Relaxed structures: bilayer Ni(OH)2

The layers stand free in vacuum.

One layer alone (2 H, 1 Ni and 2 O atoms), relaxed in r2SCAN+rVV10:
5
Lattice="3.1061 0 0 -1.5531 2.69 0 0 0 22.68" pbc="T T F"
H 0 1.793 11.613
O 0 1.793 12.572
Ni 0 0 13.576
O 1.553 0.897 14.58
H 1.553 0.897 15.539
